Relaxed structures from a DFT study of interstitial O in a stack of monoclinic HfO2(001) between TiN(111) electrodes

They can include metastable forms and reference structures, such as a clean host or a free molecule. Learned potentials proposed many of the starting structures, and made any amorphous part.

A periodic cell (Hf72N60O145Ti80, net moment 0.4 μB), relaxed in r2SCAN:
357
Lattice="15.3412 0 0 0 10.3626 0 -0.6477 1.15 25.4566" pbc="T T T"
Ti 14.066 2.797 0.016
Ti 6.379 5.37 0.045
Ti 7.861 7.823 0.046
Ti 4.804 7.996 0.049
Ti 0.242 0.233 0.1
Ti 6.421 0.152 0.109
Ti 1.7 2.733 0.127
Ti 4.813 2.719 0.082
Ti 7.869 2.717 0.126
Ti 0.194 5.42 0.105
Ti 9.382 5.397 0.14
Ti 1.694 7.95 0.136
Ti 9.378 0.16 0.167
N 10.996 1.03 1.141
N 12.508 3.664 1.136
N 1.787 6.194 1.129
N 12.494 8.849 1.138
N 1.803 1.017 1.164
N 4.809 1.018 1.178
N 14.037 1.067 1.151
N 0.218 3.634 1.17
N 3.289 3.613 1.161
N 6.335 3.63 1.172
N 9.428 3.595 1.178
N 4.809 6.2 1.154
N 7.866 6.19 1.244
N 10.983 6.209 1.156
N 13.998 6.251 1.158
N 0.193 8.818 1.163
N 3.269 8.79 1.179
N 6.352 8.796 1.211
O 9.392 8.759 1.24
N 7.893 1.021 1.264
Ti 12.505 1.893 2.298
Ti 1.782 4.501 2.346
Ti 4.802 4.467 2.334
Ti 11.01 4.472 2.34
Ti 14.014 4.492 2.33
Ti 3.28 7.041 2.332
Ti 12.495 7.069 2.296
Ti 14.03 9.671 2.321
Ti 0.231 1.898 2.403
Ti 3.279 1.861 2.362
Ti 6.395 1.892 2.391
Ti 9.41 1.887 2.389
Ti 7.859 4.48 2.389
Ti 9.432 7.004 2.429
Ti 0.208 7.088 2.386
Ti 6.364 7.067 2.397
Ti 1.77 9.673 2.362
Ti 4.791 9.661 2.361
Ti 11.068 9.713 2.392
Ti 7.794 9.721 2.459
N 12.498 0.187 3.585
N 1.754 2.746 3.619
N 4.816 2.75 3.603
N 7.897 2.759 3.64
N 10.981 2.768 3.599
N 14.023 2.772 3.586
N 0.223 5.341 3.598
N 3.281 5.337 3.601
N 6.351 5.341 3.616
N 9.44 5.348 3.623
N 12.496 5.367 3.579
N 1.752 7.922 3.613
N 4.816 7.923 3.604
N 7.896 7.932 3.623
N 10.971 7.95 3.589
N 14.018 7.953 3.584
N 0.223 10.521 3.605
N 3.272 10.519 3.617
N 6.343 10.525 3.633
N 9.449 10.515 3.619
Ti 4.823 0.999 4.825
Ti 14.028 1.044 4.817
Ti 0.234 3.638 4.824
Ti 3.27 3.595 4.838
Ti 12.5 3.622 4.842
Ti 4.805 6.176 4.822
Ti 14.039 6.228 4.82
Ti 0.232 8.818 4.826
Ti 3.275 8.774 4.842
Ti 12.499 8.791 4.841
Ti 1.74 1.003 4.873
Ti 7.901 1.048 4.872
Ti 10.961 1.068 4.873
Ti 6.356 3.614 4.855
Ti 9.43 3.639 4.872
Ti 1.741 6.186 4.862
Ti 7.885 6.226 4.871
Ti 10.976 6.243 4.873
Ti 6.36 8.78 4.867
Ti 9.427 8.806 4.868
N 0.219 1.858 6.038
N 3.297 1.86 6.044
N 6.358 1.867 6.039
N 9.454 1.907 6.039
N 4.806 4.496 6.016
N 10.98 4.502 6.05
N 14.046 4.481 6.018
N 0.226 7.037 6.041
N 3.293 7.04 6.044
N 6.352 7.042 6.04
N 9.454 7.081 6.038
N 4.801 9.679 6.023
N 10.977 9.684 6.046
N 14.046 9.661 6.021
N 12.465 1.944 6.061
N 1.766 4.443 6.051
N 7.878 4.469 6.069
N 12.471 7.123 6.06
N 1.768 9.62 6.052
N 7.881 9.651 6.073
Ti 14.053 2.719 7.116
Ti 4.861 2.778 7.084
Ti 6.363 5.301 7.145
Ti 9.422 5.381 7.14
Ti 12.581 5.377 7.086
Ti 14.052 7.902 7.114
Ti 4.863 7.956 7.083
Ti 6.358 10.481 7.143
Ti 9.421 10.555 7.144
Ti 12.584 10.557 7.088
Ti 1.741 2.712 7.166
Ti 7.9 2.697 7.207
Ti 0.221 5.252 7.176
Ti 3.315 5.304 7.191
Ti 1.743 7.892 7.162
Ti 7.902 7.882 7.214
Ti 0.224 10.439 7.182
Ti 3.306 10.492 7.198
Ti 10.975 2.843 7.276
Ti 10.976 8.029 7.28
O 3.32 3.433 8.402
O 3.321 8.612 8.402
O 13.913 1.06 8.458
O 6.244 3.54 8.473
O 13.918 6.245 8.457
O 6.242 8.72 8.473
O 7.904 0.894 8.56
O 0.402 3.548 8.57
O 7.903 6.074 8.558
O 0.4 8.725 8.57
O 11.199 2.881 9.293
O 11.199 8.061 9.297
Hf 4.233 1.772 9.653
Hf 9.521 1.873 9.69
Hf 4.233 6.954 9.653
Hf 9.52 7.054 9.69
Hf 2.163 4.521 9.83
Hf 2.161 9.7 9.829
Hf 15.004 2.064 9.872
Hf 7.285 4.516 9.947
Hf 12.248 4.476 9.884
Hf 15.004 7.245 9.876
Hf 7.287 9.695 9.945
Hf 12.248 9.656 9.884
O 5.598 0.493 10.322
O 5.599 5.676 10.325
O 10.654 5.56 10.418
O 10.655 10.743 10.417
O 0.572 5.583 10.473
O 0.57 10.763 10.472
O 13.784 3.407 10.844
O 13.784 8.588 10.848
O 8.744 3.338 10.948
O 8.744 8.52 10.949
O 3.548 3.317 10.986
O 3.546 8.498 10.986
O 3.163 0.714 11.195
O 8.295 0.767 11.235
O 13.505 0.834 11.213
O 3.165 5.896 11.198
O 8.295 5.948 11.237
O 13.506 6.015 11.213
O 0.998 3.204 11.402
O 0.997 8.385 11.405
O 6.313 3.547 11.598
O 6.313 8.727 11.598
O 11.486 3.652 11.853
O 11.487 8.834 11.854
Hf 4.738 4.781 12.144
Hf 14.928 4.779 12.147
Hf 4.737 9.961 12.142
Hf 14.927 9.962 12.147
Hf 9.851 4.811 12.22
Hf 9.851 9.993 12.219
Hf 2.443 2.211 12.558
Hf 7.578 2.232 12.573
Hf 12.693 2.229 12.569
Hf 2.442 7.392 12.561
Hf 7.577 7.414 12.574
Hf 12.693 7.41 12.57
O 5.97 1.003 12.947
O 0.901 0.895 13.009
O 11.055 1.077 12.957
O 0.901 6.074 13.013
O 5.971 6.183 12.951
O 11.057 6.257 12.959
O 4.039 3.319 13.532
O 14.284 3.277 13.507
O 4.039 8.5 13.533
O 14.285 8.46 13.511
O 9.153 3.31 13.57
O 9.153 8.491 13.569
O 13.838 0.631 13.821
O 3.598 0.681 13.793
O 8.701 0.677 13.815
O 13.837 5.812 13.822
O 3.6 5.864 13.798
O 8.703 5.857 13.82
O 1.629 3.036 14.288
O 6.762 3.007 14.346
O 1.629 8.215 14.292
O 6.761 8.189 14.345
O 11.975 2.889 14.487
O 11.976 8.069 14.488
Hf 0.033 1.748 14.775
Hf 5.148 1.774 14.772
Hf 10.27 1.773 14.799
Hf 0.031 6.93 14.778
Hf 5.149 6.957 14.777
Hf 10.273 6.951 14.801
Hf 2.92 4.377 15.188
Hf 8.035 4.373 15.204
Hf 13.166 4.354 15.222
Hf 13.169 9.535 15.222
Hf 2.92 9.557 15.19
Hf 8.036 9.556 15.2
O 11.472 5.473 15.528
O 11.474 10.655 15.521
O 1.307 5.59 15.598
O 6.393 5.566 15.572
O 6.394 10.747 15.568
O 1.304 10.763 15.594
O 4.482 3.26 16.146
O 4.481 8.44 16.149
O 9.61 3.265 16.176
O 14.74 3.253 16.157
O 9.611 8.445 16.171
O 14.744 8.433 16.167
O 4.035 5.904 16.439
O 9.142 5.907 16.411
O 14.274 5.914 16.442
O 4.035 11.084 16.427
O 9.139 11.092 16.401
O 14.275 11.092 16.438
O 2.136 3.62 17.002
O 7.226 3.597 16.991
O 2.139 8.801 17.014
O 7.228 8.777 16.986
O 12.43 3.7 17.116
O 12.433 8.882 17.114
Hf 0.503 4.822 17.421
Hf 5.593 4.792 17.406
Hf 10.717 4.805 17.398
Hf 0.499 9.997 17.423
Hf 5.594 9.973 17.4
Hf 10.717 9.985 17.384
Hf 3.366 2.214 17.826
Hf 8.483 2.211 17.813
Hf 13.635 2.221 17.842
Hf 3.363 7.393 17.841
Hf 8.485 7.39 17.809
Hf 13.633 7.406 17.853
O 11.927 1.104 18.113
O 11.917 6.302 18.113
O 1.721 1.045 18.196
O 6.858 0.981 18.217
O 1.727 6.22 18.216
O 6.857 6.163 18.218
O -0.149 3.339 18.788
O 4.926 3.323 18.776
O 10.048 3.314 18.775
O -0.143 8.521 18.812
O 4.926 8.505 18.78
O 10.05 8.496 18.766
O 9.586 5.844 19.002
O 9.591 11.028 18.973
O 4.491 5.866 19.086
O 14.723 5.869 19.069
O 4.489 11.047 19.062
O 14.72 11.037 19.071
O 7.66 2.976 19.595
O 7.66 8.16 19.578
O 12.897 2.864 19.741
O 2.575 2.958 19.651
O 2.583 8.126 19.683
O 12.896 8.055 19.757
Hf 6.072 1.744 20.036
Hf 11.186 1.74 19.983
Hf 6.085 6.926 20.035
Hf 11.185 6.921 19.998
Hf 0.93 1.785 20.075
Hf 0.918 6.975 20.095
Hf 8.951 4.361 20.42
Hf 3.79 9.569 20.447
Hf 8.965 9.552 20.388
Hf 3.766 4.379 20.452
Hf 14.069 4.386 20.455
Hf 14.07 9.566 20.486
O 12.394 5.505 20.709
O 12.409 10.692 20.748
O 2.141 5.56 20.835
O 2.176 10.754 20.812
O 7.311 5.563 20.939
O 7.337 10.763 20.929
O 10.583 3.297 21.328
O 10.606 8.506 21.32
O 0.237 3.234 21.436
O 5.318 3.194 21.388
O 5.369 8.388 21.388
O 0.22 8.406 21.493
O 9.996 11.079 21.53
O 9.992 5.864 21.582
O -0.234 5.871 21.734
O 4.977 11.001 21.708
O -0.221 11.052 21.706
O 4.947 5.816 21.757
O 8.129 3.452 22.145
O 8.144 8.647 22.084
O 2.974 3.653 22.261
O 3.025 8.877 22.286
O 13.289 3.848 22.378
O 13.307 9.073 22.502
Hf 6.474 4.553 22.597
Hf 6.538 9.749 22.587
Hf 1.312 4.753 22.73
Hf 11.544 4.767 22.677
Hf 11.51 9.993 22.688
Hf 1.339 9.94 22.752
Hf 14.054 2.04 22.865
Hf 14.024 7.239 22.912
Hf 9.706 7.489 22.942
Hf 4.051 2.092 22.957
Hf 9.699 2.294 22.954
Hf 4.128 7.325 22.953
O 12.092 1.539 23.139
O 12.042 6.687 23.148
O 2.233 1.276 23.34
O 2.488 6.29 23.337
O 5.618 3.125 24.096
O 5.706 8.312 24.116
O -0.154 3.07 24.213
O 7.158 5.546 24.245
O 7.176 10.766 24.258
O 10.088 10.936 24.254
O 4.385 10.857 24.362
O 8.662 2.955 24.527
N 8.673 8.213 24.506
Ti 11.896 1.324 25.281
Ti 2.621 6.431 25.349
Ti 11.885 6.516 25.305
Ti 10.33 9.094 25.349
Ti 2.63 1.214 25.369
Ti 10.333 3.917 25.436
Ti 13.378 9.146 25.434

A periodic cell (Hf72N60O145Ti80, net moment 0.4 μB), relaxed in r2SCAN:
357
Lattice="15.3412 0 0 0 10.3626 0 -0.6477 1.15 25.4566" pbc="T T T"
Ti 7.892 7.944 0.043
Ti 4.854 7.957 0.007
Ti 9.411 0.086 0.149
Ti 0.303 0.225 0.058
Ti 6.438 0.164 0.062
Ti 1.755 2.721 0.105
Ti 4.881 2.693 0.062
Ti 7.951 2.779 0.09
Ti 0.249 5.405 0.085
Ti 9.413 5.364 0.105
Ti 1.742 7.931 0.104
N 12.594 8.814 1.044
N 1.857 1 1.131
N 4.848 0.999 1.148
N 11.096 1.046 1.058
N 14.106 1.064 1.111
N 0.271 3.626 1.146
N 3.342 3.594 1.134
N 6.401 3.62 1.142
N 9.505 3.646 1.123
N 12.566 3.674 1.1
N 1.837 6.18 1.105
N 4.835 6.175 1.117
N 11.025 6.224 1.096
N 14.051 6.249 1.122
N 6.335 8.734 1.127
N 0.248 8.808 1.127
N 3.313 8.764 1.146
N 7.917 6.205 1.169
N 9.472 8.78 1.218
N 7.963 1.018 1.26
Ti 11.175 9.663 2.248
Ti 3.332 1.846 2.33
Ti 12.603 1.908 2.263
Ti 9.54 2.025 2.321
Ti 4.859 4.45 2.3
Ti 1.824 4.491 2.329
Ti 11.045 4.512 2.302
Ti 14.066 4.497 2.3
Ti 3.32 7.018 2.306
Ti 12.546 7.057 2.265
Ti 7.742 9.544 2.301
Ti 4.825 9.645 2.337
Ti 1.812 9.659 2.331
Ti 14.095 9.668 2.293
Ti 0.288 1.894 2.372
Ti 6.43 1.875 2.388
Ti 7.916 4.477 2.363
Ti 6.386 7.008 2.361
Ti 0.259 7.08 2.356
Ti 9.461 7.109 2.365
N 10.022 0.429 3.413
N 12.623 0.191 3.545
N 1.798 2.733 3.596
N 4.85 2.733 3.588
N 7.956 2.723 3.62
N 11.076 2.824 3.571
N 14.085 2.774 3.559
N 0.266 5.338 3.575
N 3.321 5.323 3.578
N 6.379 5.312 3.591
N 9.478 5.335 3.602
N 12.546 5.376 3.554
N 1.79 7.909 3.588
N 4.843 7.898 3.581
N 7.883 7.857 3.622
N 14.061 7.948 3.553
N 10.994 7.963 3.585
N 0.272 10.512 3.576
N 3.309 10.5 3.588
N 6.317 10.495 3.607
O 8.843 10.181 3.823
Ti 1.776 0.994 4.85
Ti 4.812 0.979 4.827
Ti 14.101 1.038 4.806
Ti 0.273 3.635 4.805
Ti 3.305 3.586 4.815
Ti 6.391 3.598 4.824
Ti 12.55 3.638 4.814
Ti 1.774 6.176 4.84
Ti 4.831 6.158 4.815
Ti 7.905 6.176 4.838
Ti 14.083 6.232 4.801
Ti 0.265 8.806 4.803
Ti 3.302 8.754 4.827
Ti 6.369 8.759 4.849
Ti 12.519 8.801 4.815
Ti 7.767 1.082 4.949
Ti 11.141 1.123 4.887
Ti 9.465 3.593 4.86
Ti 11.008 6.217 4.85
Ti 9.425 8.651 4.974
N 0.269 1.856 6.027
N 3.31 1.853 6.035
N 9.493 1.861 5.988
N 1.801 4.436 6.029
N 4.827 4.482 6.007
N 11.018 4.484 6.043
N 14.093 4.487 6.005
N 0.258 7.036 6.02
N 3.319 7.028 6.026
N 6.374 7.016 6.029
N 12.502 7.115 6.038
N 1.794 9.61 6.033
N 4.812 9.658 6.014
N 10.995 9.678 6.012
N 14.085 9.657 6.002
N 6.33 1.876 6.065
N 12.562 1.966 6.078
N 7.905 4.443 6.062
N 9.487 7.009 6.065
N 7.867 9.616 6.122
Ti 14.11 2.727 7.107
Ti 4.871 2.768 7.079
Ti 6.384 5.273 7.14
Ti 9.454 5.345 7.14
Ti 12.621 5.369 7.078
Ti 1.771 7.884 7.145
Ti 4.882 7.938 7.078
Ti 14.082 7.9 7.097
Ti 12.625 10.544 7.091
Ti 9.457 10.559 7.105
Ti 1.777 2.713 7.151
Ti 7.921 2.687 7.22
Ti 0.262 5.261 7.161
Ti 3.325 5.308 7.186
Ti 7.904 7.831 7.231
Ti 0.256 10.435 7.168
Ti 3.32 10.478 7.192
Ti 6.345 10.452 7.172
Ti 11.013 2.834 7.283
Ti 11.023 8.017 7.29
O 13.972 1.067 8.436
O 3.338 3.432 8.401
O 13.961 6.249 8.432
O 3.332 8.605 8.394
O 6.242 3.528 8.476
O 6.245 8.693 8.481
O 7.921 0.863 8.565
O 0.427 3.538 8.566
O 7.913 6.045 8.562
O 0.42 8.715 8.557
O 11.204 2.864 9.303
O 11.199 8.041 9.309
Hf 4.232 6.949 9.648
Hf 4.23 1.767 9.652
Hf 9.514 1.868 9.688
Hf 9.511 7.045 9.699
Hf 2.155 4.517 9.816
Hf 2.158 9.697 9.815
Hf 15.01 2.068 9.879
Hf 7.281 4.502 9.95
Hf 12.235 4.469 9.883
Hf 15.004 7.252 9.872
Hf 12.23 9.647 9.887
Hf 7.287 9.682 9.955
O 5.593 0.479 10.314
O 5.592 5.665 10.324
O 10.63 5.537 10.416
O 10.629 10.722 10.417
O 0.561 5.581 10.464
O 0.564 10.756 10.466
O 13.773 3.4 10.838
O 13.772 8.581 10.842
O 3.533 3.311 10.982
O 8.737 3.326 10.956
O 3.537 8.492 10.979
O 8.741 8.508 10.96
O 3.156 0.71 11.188
O 8.28 0.758 11.245
O 13.491 0.83 11.2
O 3.155 5.893 11.189
O 8.28 5.94 11.248
O 13.487 6.01 11.201
O 0.985 3.203 11.398
O 0.985 8.382 11.398
O 6.301 3.537 11.602
O 6.306 8.721 11.608
O 11.48 3.656 11.87
O 11.479 8.838 11.873
Hf 4.724 4.774 12.137
Hf 14.909 4.775 12.137
Hf 4.722 9.953 12.137
Hf 14.91 9.954 12.138
Hf 9.836 4.801 12.229
Hf 9.835 9.986 12.23
Hf 2.427 2.203 12.552
Hf 7.564 2.223 12.579
Hf 12.676 2.218 12.568
Hf 2.425 7.384 12.552
Hf 7.564 7.404 12.586
Hf 12.674 7.398 12.571
O 5.949 0.999 12.946
O 0.875 0.894 12.999
O 11.028 1.082 12.957
O 0.876 6.073 13.003
O 5.953 6.178 12.953
O 11.028 6.261 12.96
O 4.019 3.312 13.527
O 14.262 3.273 13.499
O 4.019 8.493 13.527
O 14.262 8.454 13.504
O 9.134 3.304 13.579
O 9.136 8.486 13.586
O 3.574 0.673 13.782
O 8.679 0.667 13.829
O 13.81 5.804 13.814
O 3.576 5.856 13.787
O 8.682 5.85 13.835
O 13.81 10.984 13.812
O 1.606 3.027 14.281
O 1.606 8.207 14.283
O 6.743 2.998 14.354
O 6.744 8.177 14.361
O 11.962 2.866 14.504
O 11.962 8.045 14.506
Hf 0.003 1.745 14.764
Hf 5.122 1.769 14.766
Hf 10.248 1.766 14.809
Hf 0.001 6.929 14.768
Hf 10.249 6.946 14.815
Hf 5.122 6.951 14.772
Hf 2.89 4.373 15.178
Hf 8.011 4.368 15.212
Hf 13.134 4.352 15.219
Hf 8.014 9.549 15.216
Hf 13.135 9.532 15.221
Hf 2.889 9.554 15.179
O 11.429 5.45 15.527
O 11.429 10.627 15.518
O 1.27 5.581 15.583
O 6.366 5.561 15.575
O 1.264 10.749 15.578
O 6.366 10.736 15.568
O 14.705 3.246 16.147
O 4.451 3.257 16.139
O 4.451 8.436 16.142
O 9.581 3.258 16.184
O 9.586 8.436 16.196
O 14.708 8.427 16.162
O 4.002 5.899 16.423
O 9.109 5.908 16.437
O 14.233 5.913 16.432
O 4 11.082 16.404
O 9.11 11.087 16.418
O 14.236 11.089 16.427
O 2.1 3.62 16.989
O 7.198 3.598 17.002
O 2.105 8.799 17.003
O 7.21 8.782 17.02
O 12.41 3.718 17.137
O 12.409 8.898 17.136
Hf 0.46 4.812 17.404
Hf 5.562 4.793 17.401
Hf 10.683 4.801 17.414
Hf 0.456 9.985 17.409
Hf 5.557 9.97 17.392
Hf 10.675 9.97 17.404
Hf 3.325 2.207 17.804
Hf 8.45 2.206 17.82
Hf 13.591 2.207 17.833
Hf 3.325 7.383 17.821
Hf 8.459 7.387 17.843
Hf 13.584 7.393 17.852
O 11.855 1.128 18.092
O 11.849 6.328 18.106
O 1.672 1.047 18.167
O 6.818 0.983 18.218
O 1.682 6.215 18.194
O 6.819 6.172 18.228
O -0.196 3.332 18.772
O 4.889 3.315 18.763
O 10.009 3.307 18.781
O -0.195 8.512 18.806
O 4.89 8.494 18.766
O 10.012 8.5 18.809
O 9.547 5.839 19.038
O 4.441 11.038 19.019
O 9.527 11.009 19.003
O 4.447 5.858 19.061
O 14.676 5.856 19.051
O 14.671 11.023 19.052
O 2.541 2.943 19.635
O 7.624 2.974 19.606
O 2.539 8.113 19.658
O 7.64 8.141 19.655
O 12.878 2.806 19.762
O 12.86 8.013 19.788
Hf 11.145 1.721 19.987
Hf 0.884 1.779 20.046
Hf 6.01 1.759 20.015
Hf 6.028 6.928 20.041
Hf 11.132 6.926 20.026
Hf 0.875 6.962 20.07
Hf 3.723 4.378 20.428
Hf 8.901 4.352 20.436
Hf 14.019 4.373 20.436
Hf 3.731 9.565 20.407
Hf 8.873 9.583 20.444
Hf 14.024 9.557 20.476
O 12.305 5.442 20.655
O 12.305 10.594 20.688
O 2.101 5.556 20.812
O 2.107 10.729 20.774
O 7.286 5.583 20.95
O 7.244 10.763 20.961
O 10.545 3.289 21.32
O 0.207 3.226 21.409
O 5.292 3.227 21.373
O 5.315 8.42 21.367
O 10.454 8.458 21.403
O 0.194 8.396 21.478
O 9.946 11.068 21.544
O 4.868 11.058 21.625
O 4.911 5.835 21.709
O -0.27 5.857 21.7
O 9.948 5.879 21.65
O -0.266 11.044 21.679
O 8.093 3.464 22.164
O 2.93 3.66 22.235
O 7.996 8.712 22.291
O 2.989 8.877 22.261
O 13.275 3.85 22.367
O 13.281 9.072 22.502
Hf 6.43 4.593 22.619
Hf 6.312 9.858 22.649
Hf 1.267 4.747 22.717
Hf 11.526 4.776 22.668
Hf 1.315 9.947 22.731
Hf 11.452 9.932 22.683
Hf 14.06 2.052 22.845
Hf 4.032 2.143 22.939
Hf 9.663 2.299 22.936
Hf 4.097 7.32 22.921
Hf 14.084 7.261 22.901
Hf 9.4 7.453 22.933
O 12.132 1.467 23.085
O 12.175 6.622 23.148
O 2.254 1.262 23.321
O 2.471 6.271 23.314
O 5.673 3.115 24.073
O 7.342 5.64 24.149
O 5.712 8.299 24.074
O -0.094 3.084 24.171
O 4.513 10.797 24.215
O 7.251 10.788 24.229
O 10.123 10.94 24.221
O 8.719 2.963 24.543
Ti 11.958 1.338 25.209
Ti 11.937 6.515 25.249
Ti 2.679 1.197 25.343
Ti 2.655 6.405 25.328
Ti 10.407 3.926 25.383
Ti 13.479 3.944 25.426
Ti 5.768 6.51 25.447
Ti 10.332 9.111 25.391
Ti 13.451 9.135 25.385
